Relaxed structures from a DFT study of SiH2(NHtBu)2 adsorbed on bare Si(100), with buckled dimers (p(2×2))

They can include metastable forms and reference structures, such as a clean host or a free molecule. Learned potentials proposed many of the starting structures, and made any amorphous part.

A slab (C8H54N2Si113), relaxed in r2SCAN+rVV10 with the first 64 atoms held:
177
Lattice="15.3747 0 0 0 15.3747 0 0 0 33" pbc="T T F"
H 4.983 0.012 5.007
H 6.548 0.012 5.007
H 12.671 0.012 5.007
H 14.235 0.012 5.007
H 1.136 3.827 5
H 2.708 3.827 5
H 8.823 3.827 5
H 10.395 3.827 5
H 4.98 3.861 5
H 6.551 3.861 5
H 12.667 3.861 5
H 14.239 3.861 5
H 1.14 7.676 5.007
H 2.704 7.676 5.007
H 4.983 7.699 5.007
H 6.548 7.699 5.007
H 8.827 7.676 5.007
H 10.391 7.676 5.007
H 12.671 7.699 5.007
H 14.235 7.699 5.007
H 1.136 11.514 5
H 2.708 11.514 5
H 4.98 11.548 5
H 6.551 11.548 5
H 8.823 11.514 5
H 10.395 11.514 5
H 12.667 11.548 5
H 14.239 11.548 5
H 1.14 15.363 5.007
H 2.704 15.363 5.007
H 8.827 15.363 5.007
H 10.391 15.363 5.007
Si 0 0 5.929
Si 3.844 0 5.929
Si 7.687 0 5.929
Si 11.531 0 5.929
Si 0 3.844 5.929
Si 3.844 3.844 5.929
Si 7.687 3.844 5.929
Si 11.531 3.844 5.929
Si 0 7.687 5.929
Si 3.844 7.687 5.929
Si 7.687 7.687 5.929
Si 11.531 7.687 5.929
Si 0 11.531 5.929
Si 3.844 11.531 5.929
Si 7.687 11.531 5.929
Si 11.531 11.531 5.929
Si 0 1.922 7.287
Si 3.844 1.922 7.287
Si 7.687 1.922 7.287
Si 11.531 1.922 7.287
Si 0 5.766 7.287
Si 3.844 5.766 7.287
Si 7.687 5.766 7.287
Si 11.531 5.766 7.287
Si 0 9.609 7.287
Si 3.844 9.609 7.287
Si 7.687 9.609 7.287
Si 11.531 9.609 7.287
Si 0 13.453 7.287
Si 3.844 13.453 7.287
Si 7.687 13.453 7.287
Si 11.531 13.453 7.287
Si 13.454 1.939 8.643
Si 1.923 1.986 8.643
Si 9.608 1.987 8.646
Si 5.767 5.692 8.645
Si 13.453 5.7 8.64
Si 5.764 9.623 8.642
Si 13.453 9.626 8.647
Si 1.92 9.67 8.638
Si 9.612 9.677 8.635
Si 1.918 13.44 8.638
Si 5.768 13.389 8.639
Si 13.454 13.393 8.644
Si 9.608 13.455 8.647
Si 5.766 1.932 8.65
Si 1.924 5.744 8.65
Si 9.605 5.743 8.654
Si 1.922 0.028 9.897
Si 9.59 0.043 9.922
Si 1.923 7.717 9.902
Si 5.761 7.654 9.894
Si 9.608 7.723 9.893
Si 13.453 7.655 9.899
Si 5.771 15.337 9.907
Si 13.453 15.35 9.905
Si 5.772 3.809 10.113
Si 13.456 3.816 10.099
Si 1.936 3.866 10.114
Si 9.594 3.862 10.121
Si 5.767 11.501 10.091
Si 13.456 11.506 10.101
Si 1.913 11.559 10.082
Si 9.622 11.566 10.081
Si 0.003 0.008 11.229
Si 11.529 0.006 11.225
Si 0 7.689 11.228
Si 3.847 7.684 11.232
Si 7.682 7.695 11.215
Si 11.528 7.693 11.224
Si 3.839 15.365 11.209
Si 7.675 0.024 11.261
Si 0.004 3.846 11.509
Si 3.86 3.816 11.532
Si 11.533 3.846 11.505
Si 0.004 11.54 11.508
Si 3.829 11.53 11.476
Si 7.706 11.536 11.474
Si 11.534 11.54 11.504
Si 7.674 3.807 11.555
Si 3.817 1.747 12.738
Si 7.592 5.881 12.738
Si 3.726 9.522 12.743
Si 7.821 9.528 12.735
Si 3.946 13.538 12.727
Si 7.603 13.542 12.733
Si 0.122 1.826 12.768
Si 7.71 1.769 12.842
Si 11.439 1.822 12.758
Si 3.959 5.866 12.769
Si 11.645 5.875 12.756
Si 15.271 5.873 12.764
Si 0.108 9.509 12.76
Si 11.425 9.512 12.757
Si 11.641 13.568 12.759
Si 15.285 13.57 12.762
Si 13.467 0.938 13.498
Si 1.929 6.756 13.495
Si 9.618 6.768 13.479
Si 13.452 8.626 13.492
Si 5.777 8.703 13.459
Si 1.948 14.441 13.493
Si 9.607 14.428 13.502
Si 5.726 0.993 13.956
Si 1.961 1.301 14.184
Si 9.624 1.283 14.196
H 5.657 3.774 14.235
Si 13.453 6.401 14.221
Si 5.789 6.485 14.175
Si 1.926 8.983 14.214
Si 9.612 8.999 14.225
Si 5.773 13.953 14.165
Si 13.461 14.09 14.21
H 4.337 1.879 15.623
H 8.214 3.09 15.602
N 5.361 1.777 15.711
Si 5.939 3.548 15.668
H 9.947 4.765 15.793
H 8.728 6.071 15.776
N 7.556 3.653 16.139
H 4.537 14.571 16.281
H 7.08 15.018 16.282
C 9.276 5.368 16.412
H 5.018 4.284 16.546
C 5.542 0.983 17.028
H 7.704 1.151 16.98
H 3.46 0.369 17.072
C 6.938 0.382 17.072
C 8.27 4.474 17.142
H 9.882 5.946 17.112
C 4.454 15.291 17.097
H 6.747 6.014 17.25
H 9.705 2.893 17.53
C 7.299 5.352 17.92
H 4.557 14.74 18.034
H 7.074 15.248 18.028
C 9.03 3.543 18.092
C 5.34 1.936 18.205
H 4.364 2.425 18.162
H 6.118 2.696 18.251
H 6.583 4.761 18.494
H 7.859 5.969 18.623
H 8.342 2.914 18.659
H 9.626 4.124 18.799
H 5.385 1.358 19.129

A slab (C8H54N2Si113), relaxed in r2SCAN+rVV10 with the first 64 atoms held:
177
Lattice="15.3747 0 0 0 15.3747 0 0 0 33" pbc="T T F"
H 4.983 0.012 5.007
H 6.548 0.012 5.007
H 12.671 0.012 5.007
H 14.235 0.012 5.007
H 1.136 3.827 5
H 2.708 3.827 5
H 8.823 3.827 5
H 10.395 3.827 5
H 4.98 3.861 5
H 6.551 3.861 5
H 12.667 3.861 5
H 14.239 3.861 5
H 1.14 7.676 5.007
H 2.704 7.676 5.007
H 4.983 7.699 5.007
H 6.548 7.699 5.007
H 8.827 7.676 5.007
H 10.391 7.676 5.007
H 12.671 7.699 5.007
H 14.235 7.699 5.007
H 1.136 11.514 5
H 2.708 11.514 5
H 4.98 11.548 5
H 6.551 11.548 5
H 8.823 11.514 5
H 10.395 11.514 5
H 12.667 11.548 5
H 14.239 11.548 5
H 1.14 15.363 5.007
H 2.704 15.363 5.007
H 8.827 15.363 5.007
H 10.391 15.363 5.007
Si 0 0 5.929
Si 3.844 0 5.929
Si 7.687 0 5.929
Si 11.531 0 5.929
Si 0 3.844 5.929
Si 3.844 3.844 5.929
Si 7.687 3.844 5.929
Si 11.531 3.844 5.929
Si 0 7.687 5.929
Si 3.844 7.687 5.929
Si 7.687 7.687 5.929
Si 11.531 7.687 5.929
Si 0 11.531 5.929
Si 3.844 11.531 5.929
Si 7.687 11.531 5.929
Si 11.531 11.531 5.929
Si 0 1.922 7.287
Si 3.844 1.922 7.287
Si 7.687 1.922 7.287
Si 11.531 1.922 7.287
Si 0 5.766 7.287
Si 3.844 5.766 7.287
Si 7.687 5.766 7.287
Si 11.531 5.766 7.287
Si 0 9.609 7.287
Si 3.844 9.609 7.287
Si 7.687 9.609 7.287
Si 11.531 9.609 7.287
Si 0 13.453 7.287
Si 3.844 13.453 7.287
Si 7.687 13.453 7.287
Si 11.531 13.453 7.287
Si 13.454 1.943 8.637
Si 1.925 1.981 8.634
Si 9.603 1.992 8.633
Si 1.924 5.743 8.634
Si 13.452 5.715 8.635
Si 13.457 9.641 8.631
Si 1.919 9.658 8.649
Si 9.606 9.676 8.644
Si 1.925 13.429 8.639
Si 5.766 13.378 8.649
Si 9.607 13.434 8.647
Si 13.453 13.389 8.637
Si 5.769 1.943 8.658
Si 5.766 5.712 8.66
Si 9.606 5.77 8.652
Si 5.765 9.602 8.665
Si 1.932 0.024 9.888
Si 9.594 0.036 9.886
Si 1.917 7.691 9.912
Si 9.583 7.738 9.924
Si 13.424 7.681 9.88
Si 5.769 15.337 9.905
Si 13.448 15.347 9.887
Si 5.786 7.646 9.966
Si 5.792 3.825 10.122
Si 13.443 3.826 10.081
Si 1.945 3.868 10.083
Si 9.585 3.874 10.08
Si 5.777 11.49 10.113
Si 13.445 11.508 10.097
Si 1.934 11.554 10.098
Si 9.604 11.559 10.108
Si 0.004 0 11.198
Si 7.689 0.003 11.24
Si 11.519 0.009 11.2
Si 11.526 7.742 11.206
Si 15.34 7.687 11.191
Si 3.842 15.371 11.229
Si 3.825 7.686 11.261
Si 7.701 7.659 11.32
Si 0.01 3.816 11.457
Si 3.854 3.837 11.507
Si 11.51 3.866 11.457
Si 0.006 11.538 11.486
Si 3.849 11.519 11.52
Si 7.693 11.504 11.535
Si 11.529 11.523 11.513
Si 7.709 3.893 11.556
Si 11.369 5.915 12.634
Si 0.129 1.813 12.726
Si 11.393 1.841 12.708
Si 0.003 5.835 12.706
Si 0.113 9.483 12.691
Si 11.617 13.571 12.73
Si 15.271 13.572 12.74
Si 3.744 1.813 12.761
Si 7.806 1.836 12.763
Si 4.012 5.84 12.792
Si 3.771 9.496 12.787
Si 7.845 9.499 12.831
Si 11.39 9.5 12.777
Si 7.581 13.547 12.766
Si 3.953 13.552 12.768
Si 7.806 5.899 12.861
Si 13.438 0.976 13.387
Si 5.782 0.941 13.495
Si 2.005 6.757 13.487
Si 5.818 8.628 13.523
Si 1.927 14.446 13.491
Si 9.598 14.446 13.499
Si 13.365 6.538 13.707
Si 13.461 8.916 13.731
Si 1.919 1.301 14.221
Si 9.622 1.304 14.219
Si 5.855 6.401 14.157
Si 9.696 6.423 14.228
Si 1.905 8.971 14.19
Si 5.769 14.09 14.217
Si 13.437 14.166 14.152
Si 9.642 8.896 14.271
H 13.554 3.845 14.428
H 14.791 11.427 14.771
H 12.249 11.3 14.943
H 11.912 3.795 15.113
C 12.978 3.792 15.355
H 11.87 6.118 15.428
H 0.021 5.058 15.643
N 12.912 6.244 15.592
H 14.805 8.889 15.677
N 13.788 9.082 15.674
H 13.213 2.842 15.839
C 14.818 11.325 15.857
C 12.318 11.085 16.01
H 0.407 10.895 16.139
C 13.334 4.93 16.297
H 11.481 10.437 16.278
H 14.738 12.329 16.277
C 13.663 10.481 16.365
H 12.21 12.034 16.537
C 14.829 4.952 16.57
Si 12.984 7.746 16.581
H 11.6 8.152 16.866
H 15.118 4.004 17.027
H 11.441 4.847 17.35
H 15.119 5.752 17.253
C 12.509 4.801 17.575
H 13.812 7.47 17.763
C 13.797 10.31 17.876
H 12.714 3.834 18.035
H 14.728 9.807 18.146
H 12.756 5.568 18.311
H 12.953 9.774 18.316
H 13.812 11.303 18.328

A slab (C8H54N2Si113), relaxed in r2SCAN+rVV10 with the first 64 atoms held:
177
Lattice="15.3747 0 0 0 15.3747 0 0 0 33" pbc="T T F"
H 4.983 0.012 5.007
H 6.548 0.012 5.007
H 12.671 0.012 5.007
H 14.235 0.012 5.007
H 1.136 3.827 5
H 2.708 3.827 5
H 8.823 3.827 5
H 10.395 3.827 5
H 4.98 3.861 5
H 6.551 3.861 5
H 12.667 3.861 5
H 14.239 3.861 5
H 1.14 7.676 5.007
H 2.704 7.676 5.007
H 4.983 7.699 5.007
H 6.548 7.699 5.007
H 8.827 7.676 5.007
H 10.391 7.676 5.007
H 12.671 7.699 5.007
H 14.235 7.699 5.007
H 1.136 11.514 5
H 2.708 11.514 5
H 4.98 11.548 5
H 6.551 11.548 5
H 8.823 11.514 5
H 10.395 11.514 5
H 12.667 11.548 5
H 14.239 11.548 5
H 1.14 15.363 5.007
H 2.704 15.363 5.007
H 8.827 15.363 5.007
H 10.391 15.363 5.007
Si 0 0 5.929
Si 3.844 0 5.929
Si 7.687 0 5.929
Si 11.531 0 5.929
Si 0 3.844 5.929
Si 3.844 3.844 5.929
Si 7.687 3.844 5.929
Si 11.531 3.844 5.929
Si 0 7.687 5.929
Si 3.844 7.687 5.929
Si 7.687 7.687 5.929
Si 11.531 7.687 5.929
Si 0 11.531 5.929
Si 3.844 11.531 5.929
Si 7.687 11.531 5.929
Si 11.531 11.531 5.929
Si 0 1.922 7.287
Si 3.844 1.922 7.287
Si 7.687 1.922 7.287
Si 11.531 1.922 7.287
Si 0 5.766 7.287
Si 3.844 5.766 7.287
Si 7.687 5.766 7.287
Si 11.531 5.766 7.287
Si 0 9.609 7.287
Si 3.844 9.609 7.287
Si 7.687 9.609 7.287
Si 11.531 9.609 7.287
Si 0 13.453 7.287
Si 3.844 13.453 7.287
Si 7.687 13.453 7.287
Si 11.531 13.453 7.287
Si 5.765 1.934 8.646
Si 13.454 1.941 8.641
Si 1.921 1.991 8.644
Si 9.608 1.992 8.642
Si 5.765 5.699 8.642
Si 13.454 5.701 8.641
Si 1.922 5.755 8.647
Si 9.607 5.754 8.645
Si 5.765 9.622 8.643
Si 13.454 9.619 8.645
Si 1.921 9.671 8.645
Si 9.609 9.67 8.644
Si 1.921 13.438 8.648
Si 5.766 13.385 8.642
Si 9.609 13.438 8.646
Si 13.453 13.385 8.641
Si 1.921 0.035 9.902
Si 9.608 0.036 9.898
Si 1.911 7.718 9.913
Si 5.763 7.655 9.899
Si 9.611 7.716 9.909
Si 13.452 7.652 9.903
Si 5.765 15.339 9.902
Si 13.455 15.347 9.889
Si 5.764 3.811 10.101
Si 13.453 3.815 10.098
Si 1.919 3.878 10.103
Si 9.609 3.878 10.101
Si 5.766 11.499 10.1
Si 13.453 11.499 10.099
Si 1.918 11.558 10.103
Si 9.611 11.558 10.1
Si 11.538 0.009 11.214
Si 15.368 0.004 11.225
Si 3.843 7.685 11.224
Si 7.681 7.684 11.228
Si 11.531 7.688 11.229
Si 15.366 7.691 11.241
Si 3.843 15.373 11.231
Si 7.688 15.373 11.23
Si 3.843 3.844 11.509
Si 7.685 3.844 11.509
Si 11.533 3.86 11.506
Si 15.371 3.861 11.51
Si 3.844 11.53 11.506
Si 7.688 11.526 11.508
Si 11.532 11.521 11.506
Si 15.371 11.521 11.513
Si 11.419 1.828 12.749
Si 11.455 9.483 12.74
Si 11.635 13.563 12.731
Si 15.269 13.557 12.748
Si 0.11 1.828 12.755
Si 3.736 1.816 12.765
Si 7.795 1.816 12.765
Si 3.949 5.872 12.76
Si 7.575 5.87 12.762
Si 11.664 5.879 12.771
Si 15.235 5.879 12.781
Si 0.073 9.488 12.758
Si 3.748 9.504 12.755
Si 7.796 9.502 12.764
Si 3.951 13.555 12.764
Si 7.578 13.553 12.762
Si 5.766 0.93 13.499
Si 13.45 0.965 13.486
Si 1.905 6.732 13.478
Si 9.62 6.736 13.469
Si 5.771 8.615 13.499
Si 1.921 14.44 13.494
Si 9.609 14.443 13.478
Si 13.445 8.734 13.751
Si 1.917 1.292 14.223
Si 9.614 1.292 14.222
Si 5.762 6.392 14.223
Si 1.922 8.956 14.17
Si 9.628 8.951 14.173
Si 5.766 14.078 14.225
Si 13.449 14.103 14.188
Si 13.445 6.378 14.294
H 13.317 9.475 15.234
H 9.967 11.673 15.391
H 0.207 10.273 15.748
H 2.011 11.882 15.707
H 10.457 13.334 15.807
H 0.832 13.207 15.852
H 12.666 12.46 16.132
C 10.07 12.39 16.209
N 15.03 10.85 16.381
C 1.447 12.497 16.414
Si 13.429 10.36 16.599
N 12.348 11.637 16.648
H 9.082 12.582 16.633
H 2.157 13.055 17.027
H 10.396 9.792 17.098
C 0.544 11.618 17.283
C 11.032 11.861 17.275
H 1.975 9.997 17.437
H 13.061 9.292 17.55
H 14.489 13.211 17.654
C 10.491 10.565 17.865
H 11.609 13.837 17.963
C 1.396 10.643 18.1
C 15.095 12.498 18.215
H 9.5 10.744 18.283
C 11.196 12.913 18.375
H 0.76 10.012 18.724
H 11.132 10.195 18.666
H 2.089 11.184 18.747
H 14.432 11.901 18.846
H 10.231 13.144 18.829
H 0.39 13.055 18.872
H 11.87 12.553 19.154

A slab (C8H54N2Si113), relaxed in r2SCAN+rVV10 with the first 64 atoms held:
177
Lattice="15.3747 0 0 0 15.3747 0 0 0 33" pbc="T T F"
H 4.983 0.012 5.007
H 6.548 0.012 5.007
H 12.671 0.012 5.007
H 14.235 0.012 5.007
H 1.136 3.827 5
H 2.708 3.827 5
H 8.823 3.827 5
H 10.395 3.827 5
H 4.98 3.861 5
H 6.551 3.861 5
H 12.667 3.861 5
H 14.239 3.861 5
H 1.14 7.676 5.007
H 2.704 7.676 5.007
H 4.983 7.699 5.007
H 6.548 7.699 5.007
H 8.827 7.676 5.007
H 10.391 7.676 5.007
H 12.671 7.699 5.007
H 14.235 7.699 5.007
H 1.136 11.514 5
H 2.708 11.514 5
H 4.98 11.548 5
H 6.551 11.548 5
H 8.823 11.514 5
H 10.395 11.514 5
H 12.667 11.548 5
H 14.239 11.548 5
H 1.14 15.363 5.007
H 2.704 15.363 5.007
H 8.827 15.363 5.007
H 10.391 15.363 5.007
Si 0 0 5.929
Si 3.844 0 5.929
Si 7.687 0 5.929
Si 11.531 0 5.929
Si 0 3.844 5.929
Si 3.844 3.844 5.929
Si 7.687 3.844 5.929
Si 11.531 3.844 5.929
Si 0 7.687 5.929
Si 3.844 7.687 5.929
Si 7.687 7.687 5.929
Si 11.531 7.687 5.929
Si 0 11.531 5.929
Si 3.844 11.531 5.929
Si 7.687 11.531 5.929
Si 11.531 11.531 5.929
Si 0 1.922 7.287
Si 3.844 1.922 7.287
Si 7.687 1.922 7.287
Si 11.531 1.922 7.287
Si 0 5.766 7.287
Si 3.844 5.766 7.287
Si 7.687 5.766 7.287
Si 11.531 5.766 7.287
Si 0 9.609 7.287
Si 3.844 9.609 7.287
Si 7.687 9.609 7.287
Si 11.531 9.609 7.287
Si 0 13.453 7.287
Si 3.844 13.453 7.287
Si 7.687 13.453 7.287
Si 11.531 13.453 7.287
Si 5.765 1.943 8.645
Si 1.922 1.988 8.645
Si 9.609 1.983 8.641
Si 1.923 5.748 8.65
Si 5.764 5.698 8.644
Si 9.611 5.749 8.64
Si 13.454 5.696 8.643
Si 5.765 9.625 8.644
Si 13.454 9.626 8.649
Si 1.919 9.676 8.637
Si 9.612 9.667 8.635
Si 5.763 13.401 8.645
Si 9.611 13.431 8.634
Si 13.453 13.393 8.648
Si 13.45 1.928 8.652
Si 1.921 13.452 8.651
Si 1.914 0.044 9.921
Si 9.608 0.017 9.889
Si 1.919 7.724 9.898
Si 5.763 7.656 9.9
Si 9.611 7.716 9.898
Si 13.455 7.652 9.902
Si 13.458 15.341 9.925
Si 5.733 15.358 9.909
Si 5.756 3.816 10.108
Si 13.461 3.81 10.103
Si 1.925 3.871 10.11
Si 9.617 3.875 10.094
Si 5.755 11.509 10.092
Si 13.464 11.504 10.106
Si 1.906 11.56 10.088
Si 9.624 11.553 10.083
Si 7.678 0.015 11.184
Si 11.515 0.002 11.234
Si 0.001 7.689 11.233
Si 3.841 7.691 11.228
Si 7.688 7.687 11.223
Si 11.53 7.686 11.226
Si 3.83 0.037 11.253
Si 15.37 15.367 11.257
Si 0.003 3.826 11.518
Si 3.84 3.821 11.533
Si 11.536 3.843 11.507
Si 7.696 3.852 11.493
Si 3.825 11.533 11.486
Si 7.698 11.502 11.471
Si 11.536 11.527 11.504
Si 0.004 11.558 11.528
Si 7.809 1.803 12.697
Si 7.695 13.54 12.683
Si 3.759 13.569 12.701
Si 0.147 1.813 12.792
Si 3.72 1.803 12.817
Si 11.456 1.816 12.76
Si 3.941 5.87 12.755
Si 7.582 5.873 12.761
Si 11.639 5.869 12.764
Si 15.269 5.863 12.76
Si 0.11 9.516 12.76
Si 3.721 9.518 12.755
Si 7.804 9.502 12.758
Si 11.428 9.502 12.76
Si 11.679 13.544 12.772
Si 15.349 13.592 12.778
Si 13.493 0.93 13.492
Si 1.916 6.756 13.498
Si 9.612 6.756 13.497
Si 13.461 8.622 13.493
Si 5.757 8.651 13.477
Si 9.681 14.472 13.472
Si 5.808 1.195 13.767
Si 5.735 14.185 13.801
Si 1.897 14.247 13.983
Si 9.616 1.314 14.187
Si 5.757 6.432 14.199
Si 13.456 6.398 14.217
Si 1.918 8.982 14.223
Si 9.613 8.985 14.226
Si 13.493 14.082 14.191
Si 1.913 1.294 14.299
H 6.928 3.667 15.166
H 1.936 13.558 15.311
H 4.443 3.307 15.378
H 7.198 1.009 15.658
N 6.174 1.135 15.682
H 6.635 11.855 15.748
H 8.206 13.853 15.754
Si 5.462 14.799 16.027
C 7.012 3.386 16.22
H 4.048 15.14 16.312
C 4.564 2.903 16.386
H 8.023 3.013 16.397
H 3.791 2.15 16.545
C 5.961 2.349 16.596
H 6.862 4.292 16.809
C 6.845 11.702 16.81
H 9.271 12.964 16.84
C 8.421 13.648 16.809
H 7.669 10.989 16.89
H 4.396 3.722 17.088
H 5.958 11.263 17.271
H 8.71 14.586 17.288
N 6.071 13.983 17.387
C 7.201 13.031 17.484
C 6.154 1.91 18.044
H 7.118 1.418 18.186
H 5.445 13.922 18.177
H 5.367 1.226 18.363
H 6.119 2.789 18.689
C 7.489 12.806 18.965
H 8.325 12.116 19.089
H 6.62 12.371 19.466
H 7.741 13.747 19.457

A slab (C8H54N2Si113), relaxed in r2SCAN+rVV10 with the first 64 atoms held:
177
Lattice="15.3747 0 0 0 15.3747 0 0 0 33" pbc="T T F"
H 4.983 0.012 5.007
H 6.548 0.012 5.007
H 12.671 0.012 5.007
H 14.235 0.012 5.007
H 1.136 3.827 5
H 2.708 3.827 5
H 8.823 3.827 5
H 10.395 3.827 5
H 4.98 3.861 5
H 6.551 3.861 5
H 12.667 3.861 5
H 14.239 3.861 5
H 1.14 7.676 5.007
H 2.704 7.676 5.007
H 4.983 7.699 5.007
H 6.548 7.699 5.007
H 8.827 7.676 5.007
H 10.391 7.676 5.007
H 12.671 7.699 5.007
H 14.235 7.699 5.007
H 1.136 11.514 5
H 2.708 11.514 5
H 4.98 11.548 5
H 6.551 11.548 5
H 8.823 11.514 5
H 10.395 11.514 5
H 12.667 11.548 5
H 14.239 11.548 5
H 1.14 15.363 5.007
H 2.704 15.363 5.007
H 8.827 15.363 5.007
H 10.391 15.363 5.007
Si 0 0 5.929
Si 3.844 0 5.929
Si 7.687 0 5.929
Si 11.531 0 5.929
Si 0 3.844 5.929
Si 3.844 3.844 5.929
Si 7.687 3.844 5.929
Si 11.531 3.844 5.929
Si 0 7.687 5.929
Si 3.844 7.687 5.929
Si 7.687 7.687 5.929
Si 11.531 7.687 5.929
Si 0 11.531 5.929
Si 3.844 11.531 5.929
Si 7.687 11.531 5.929
Si 11.531 11.531 5.929
Si 0 1.922 7.287
Si 3.844 1.922 7.287
Si 7.687 1.922 7.287
Si 11.531 1.922 7.287
Si 0 5.766 7.287
Si 3.844 5.766 7.287
Si 7.687 5.766 7.287
Si 11.531 5.766 7.287
Si 0 9.609 7.287
Si 3.844 9.609 7.287
Si 7.687 9.609 7.287
Si 11.531 9.609 7.287
Si 0 13.453 7.287
Si 3.844 13.453 7.287
Si 7.687 13.453 7.287
Si 11.531 13.453 7.287
Si 5.764 1.943 8.645
Si 1.923 1.989 8.646
Si 9.609 1.985 8.64
Si 5.764 5.698 8.646
Si 9.61 5.747 8.642
Si 13.453 5.696 8.644
Si 5.765 9.624 8.644
Si 1.918 9.674 8.634
Si 9.614 9.665 8.632
Si 5.763 13.402 8.644
Si 9.613 13.432 8.632
Si 1.921 13.454 8.65
Si 13.45 1.929 8.653
Si 1.923 5.746 8.651
Si 13.454 9.626 8.65
Si 13.453 13.395 8.65
Si 1.917 0.046 9.922
Si 9.611 0.02 9.886
Si 1.919 7.723 9.896
Si 5.764 7.656 9.903
Si 9.612 7.715 9.896
Si 13.456 7.652 9.902
Si 13.459 15.343 9.93
Si 5.732 15.359 9.91
Si 5.756 3.815 10.111
Si 13.461 3.81 10.106
Si 1.928 3.869 10.116
Si 9.613 3.873 10.101
Si 5.757 11.508 10.089
Si 13.466 11.506 10.107
Si 1.902 11.559 10.08
Si 9.632 11.551 10.073
Si 7.682 0.017 11.178
Si 11.513 0.006 11.239
Si 0.002 7.691 11.233
Si 3.84 7.693 11.227
Si 7.692 7.687 11.224
Si 11.531 7.687 11.225
Si 3.832 0.037 11.258
Si -0.001 15.371 11.261
Si 0.004 3.826 11.523
Si 3.844 3.819 11.543
Si 7.69 3.846 11.503
Si 11.535 3.843 11.51
Si 3.819 11.53 11.474
Si 7.709 11.497 11.454
Si 11.537 11.528 11.504
Si 0.006 11.56 11.528
Si 7.793 1.792 12.707
Si 3.713 9.524 12.746
Si 7.817 9.508 12.75
Si 7.715 13.531 12.658
Si 3.757 13.559 12.692
Si 0.147 1.814 12.8
Si 3.722 1.798 12.834
Si 11.449 1.819 12.77
Si 3.941 5.874 12.758
Si 7.585 5.875 12.765
Si 11.64 5.871 12.764
Si 15.269 5.865 12.762
Si 0.112 9.518 12.76
Si 11.429 9.503 12.759
Si 11.679 13.545 12.775
Si 15.356 13.594 12.778
Si 13.489 0.932 13.496
Si 1.916 6.76 13.499
Si 9.614 6.76 13.498
Si 13.463 8.624 13.491
Si 5.76 8.68 13.456
Si 9.684 14.475 13.479
Si 5.798 1.143 13.78
Si 5.752 14.131 13.772
Si 1.905 14.247 13.988
Si 9.605 1.322 14.199
Si 13.456 6.401 14.218
Si 5.76 6.474 14.179
Si 1.919 8.988 14.225
Si 9.617 8.99 14.229
Si 13.497 14.083 14.188
Si 1.914 1.295 14.313
H 5.705 3.648 15.105
H 1.938 13.549 15.312
H 7.416 3.414 15.53
H 7.229 0.914 15.614
N 6.206 1.023 15.695
H 6.765 11.787 15.775
H 8.234 13.848 15.761
C 6.399 3.462 15.93
Si 5.504 14.689 16.007
H 3.885 2.271 16.314
H 4.075 14.984 16.253
H 6.338 4.319 16.602
C 6.031 2.187 16.672
C 6.979 11.652 16.84
C 8.455 13.672 16.821
H 7.834 10.978 16.928
H 9.339 13.032 16.863
C 4.59 2.25 17.149
H 6.112 11.174 17.301
H 8.696 14.63 17.285
N 6.096 13.899 17.393
H 8.027 1.934 17.487
C 7.269 13.002 17.504
H 4.453 3.162 17.731
H 4.335 1.403 17.788
C 6.991 1.955 17.836
H 5.403 13.714 18.107
H 6.772 1.015 18.344
H 6.894 2.771 18.554
C 7.569 12.804 18.987
H 8.437 12.156 19.117
H 6.722 12.335 19.493
H 7.775 13.762 19.468

The free adsorbate (C8H22N2Si), relaxed in r2SCAN+rVV10:
33
C8H22N2Si
Si -0.837 0.643 -1.031
H -0.986 1.128 -2.435
H -1.676 1.501 -0.16
C -2.652 -2.923 -0.425
C -1.5 -1.986 -0.065
C -0.202 -2.793 0.064
C -1.8 -1.288 1.26
N -1.377 -0.976 -1.125
H -2.777 -3.696 0.335
H -3.585 -2.363 -0.512
H -2.459 -3.42 -1.379
H 0.621 -2.136 0.352
H -0.297 -3.577 0.82
H 0.049 -3.265 -0.888
H -1.897 -2.026 2.058
H -2.73 -0.72 1.195
H -0.993 -0.604 1.531
H -1.505 -1.36 -2.049
C 2.243 2.536 -1.093
C 1.568 1.826 0.086
C 0.685 2.815 0.841
C 2.637 1.279 1.033
N 0.759 0.692 -0.383
H 2.883 1.841 -1.642
H 1.493 2.923 -1.785
H 2.861 3.371 -0.753
H -0.054 3.276 0.184
H 0.153 2.318 1.654
H 1.301 3.611 1.263
H 3.265 0.545 0.52
H 2.17 0.788 1.889
H 3.285 2.079 1.397
H 1.354 -0.038 -0.757
